Relaxed crystal structures

Y2Fe2B2C (C2/m), relaxed in r2SCAN:
{"group": "C2/m", "cell": {"a": 10.178, "b": 3.564, "c": 6.401, "beta": 126.38}, "sites": [["Y", "4i", 0.4385, 0, 0.6866], ["Fe", "4i", 0.2029, 0, 0.0931], ["B", "4i", 0.1962, 0, 0.7683], ["C", "2a", 0, 0, 0]]}

Fe6BC (P21/m), relaxed in r2SCAN:
{"group": "P2_1/m", "cell": {"a": 5.321, "b": 6.61, "c": 4.443, "beta": 91.39}, "sites": [["Fe", "2e", 0.0316, 0.25, 0.8346], ["Fe", "2e", 0.5262, 0.25, 0.6142], ["Fe", "4f", 0.1665, 0.0587, 0.3344], ["Fe", "4f", 0.6822, 0.0582, 0.1464], ["C", "2e", 0.8795, 0.25, 0.4212], ["B", "2e", 0.3808, 0.25, 0.0637]]}

Nd2Fe14Co3C3 (R-3m), relaxed in r2SCAN:
{"group": "R-3m", "cell": {"a": 8.804, "c": 12.565}, "sites": [["Nd", "6c", 0, 0, 0.3494], ["Fe", "6c", 0, 0, 0.0947], ["Co", "9d", 0.5, 0, 0.5], ["Fe", "18f", 0.2821, 0, 0], ["Fe", "18h", 0.5087, 0.4913, 0.1539], ["C", "9e", 0.5, 0, 0]]}

Fe6CN (P312), relaxed in r2SCAN:
{"group": "P312", "cell": {"a": 4.671, "c": 4.307}, "sites": [["Fe", "6l", 0.32, -0.0001, 0.2508], ["N", "1c", "1/3", "2/3", 0], ["C", "1f", "2/3", "1/3", 0.5]]}

Fe8C (I4/mmm), relaxed in r2SCAN:
{"group": "I4/mmm", "cell": {"a": 5.684, "c": 6.222}, "sites": [["Fe", "4e", 0, 0, 0.2955], ["Fe", "8h", 0.242, 0.242, 0], ["Fe", "4d", 0, 0.5, 0.25], ["C", "2a", 0, 0, 0]]}

Fe6Co2C (I4/mmm), relaxed in r2SCAN:
{"group": "I4/mmm", "cell": {"a": 5.715, "c": 6.133}, "sites": [["Fe", "4e", 0, 0, 0.2954], ["Fe", "8h", 0.2434, 0.2434, 0], ["Co", "4d", 0, 0.5, 0.25], ["C", "2a", 0, 0, 0]]}

Fe8CH (Immm), relaxed in r2SCAN:
{"group": "Immm", "cell": {"a": 5.651, "b": 5.71, "c": 6.357}, "sites": [["Fe", "4i", 0, 0, 0.2922], ["Fe", "8n", 0.2464, 0.2403, 0], ["Fe", "4j", 0.5, 0, 0.2718], ["C", "2a", 0, 0, 0], ["H", "2b", 0.5, 0, 0]]}

MnFe7C (I-4m2), relaxed in r2SCAN:
{"group": "I-4m2", "cell": {"a": 5.699, "c": 6.266}, "sites": [["Fe", "4e", 0, 0, 0.2971], ["Fe", "8g", 0.2411, 0.2411, 0], ["Mn", "2c", 0, 0.5, 0.25], ["Fe", "2d", 0, 0.5, 0.75], ["C", "2a", 0, 0, 0]]}

MnFe7C (I4mm), relaxed in r2SCAN:
{"group": "I4mm", "cell": {"a": 5.669, "c": 6.354}, "sites": [["Mn", "2a", 0, 0, 0.299], ["Fe", "2a", 0, 0, 0.7157], ["Fe", "8c", 0.2422, 0.2422, 0.0124], ["Fe", "4b", 0, 0.5, 0.2637], ["C", "2a", 0, 0, 0.0066]]}

W3Fe3C (Fd-3m), relaxed in r2SCAN:
{"group": "Fd-3m", "origin": 2, "cell": {"a": 11.174}, "sites": [["W", "48f", 0.3187, 0.125, 0.125], ["Fe", "32e", 0.2931, 0.2931, 0.2931], ["Fe", "16d", 0.5, 0.5, 0.5], ["C", "16c", 0, 0, 0]]}

Nb3Fe3C (Fd-3m), relaxed in r2SCAN:
{"group": "Fd-3m", "origin": 2, "cell": {"a": 11.499}, "sites": [["Nb", "48f", 0.3159, 0.125, 0.125], ["Fe", "32e", 0.2957, 0.2957, 0.2957], ["Fe", "16d", 0.5, 0.5, 0.5], ["C", "16c", 0, 0, 0]]}

Ta3Fe3C (Fd-3m), relaxed in r2SCAN:
{"group": "Fd-3m", "origin": 2, "cell": {"a": 11.433}, "sites": [["Ta", "48f", 0.3165, 0.125, 0.125], ["Fe", "32e", 0.2949, 0.2949, 0.2949], ["Fe", "16d", 0.5, 0.5, 0.5], ["C", "16c", 0, 0, 0]]}

ZrNb2Fe3C (I41/amd), relaxed in r2SCAN:
{"group": "I4_1/amd", "origin": 2, "cell": {"a": 8.284, "c": 11.548}, "sites": [["Zr", "8e", 0, 0.25, 0.072], ["Nb", "16g", 0.8088, 0.0588, 0.875], ["Fe", "16h", 0, 0.4083, 0.2986], ["Fe", "8d", 0, 0, 0.5], ["C", "8c", 0, 0, 0]]}

TiNb2Fe3C (I41/amd), relaxed in r2SCAN:
{"group": "I4_1/amd", "origin": 2, "cell": {"a": 8.043, "c": 11.48}, "sites": [["Ti", "8e", 0, 0.25, 0.0669], ["Nb", "16g", 0.8071, 0.0571, 0.875], ["Fe", "16h", 0, 0.4103, 0.2957], ["Fe", "8d", 0, 0, 0.5], ["C", "8c", 0, 0, 0]]}

Ti3Fe3C (Fd-3m), relaxed in r2SCAN:
{"group": "Fd-3m", "origin": 2, "cell": {"a": 11.261}, "sites": [["Ti", "48f", 0.3187, 0.125, 0.125], ["Fe", "32e", 0.2947, 0.2947, 0.2947], ["Fe", "16d", 0.5, 0.5, 0.5], ["C", "16c", 0, 0, 0]]}

Ti2VFe3C (I41/amd), relaxed in r2SCAN:
{"group": "I4_1/amd", "origin": 2, "cell": {"a": 7.827, "c": 11.233}, "sites": [["V", "8e", 0, 0.25, 0.0635], ["Ti", "16g", 0.8073, 0.0573, 0.875], ["Fe", "16h", 0, 0.4131, 0.2935], ["Fe", "8d", 0, 0, 0.5], ["C", "8c", 0, 0, 0]]}

Ti2NbFe3C (I41/amd), relaxed in r2SCAN:
{"group": "I4_1/amd", "origin": 2, "cell": {"a": 8.027, "c": 11.297}, "sites": [["Nb", "8e", 0, 0.25, 0.0689], ["Ti", "16g", 0.8075, 0.0575, 0.875], ["Fe", "16h", 0, 0.4097, 0.2943], ["Fe", "8d", 0, 0, 0.5], ["C", "8c", 0, 0, 0]]}

Ti3Fe3C (P4/mmm), relaxed in r2SCAN:
{"group": "P4/mmm", "cell": {"a": 3.054, "c": 9.366}, "sites": [["Ti", "1a", 0, 0, 0], ["C", "1c", 0.5, 0.5, 0], ["Fe", "2h", 0.5, 0.5, 0.1998], ["Ti", "2g", 0, 0, 0.3425], ["Fe", "1d", 0.5, 0.5, 0.5]]}

Ti3Fe3C (P4/nmm), relaxed in r2SCAN:
{"group": "P4/nmm", "origin": 2, "cell": {"a": 3.051, "c": 18.8}, "sites": [["C", "2c", 0.25, 0.25, 0.0572], ["Ti", "2c", 0.25, 0.25, 0.945], ["Fe", "2c", 0.25, 0.25, 0.1571], ["Ti", "2c", 0.25, 0.25, 0.7715], ["Fe", "2c", 0.25, 0.25, 0.3067], ["Ti", "2c", 0.25, 0.25, 0.615], ["Fe", "2c", 0.25, 0.25, 0.4653]]}
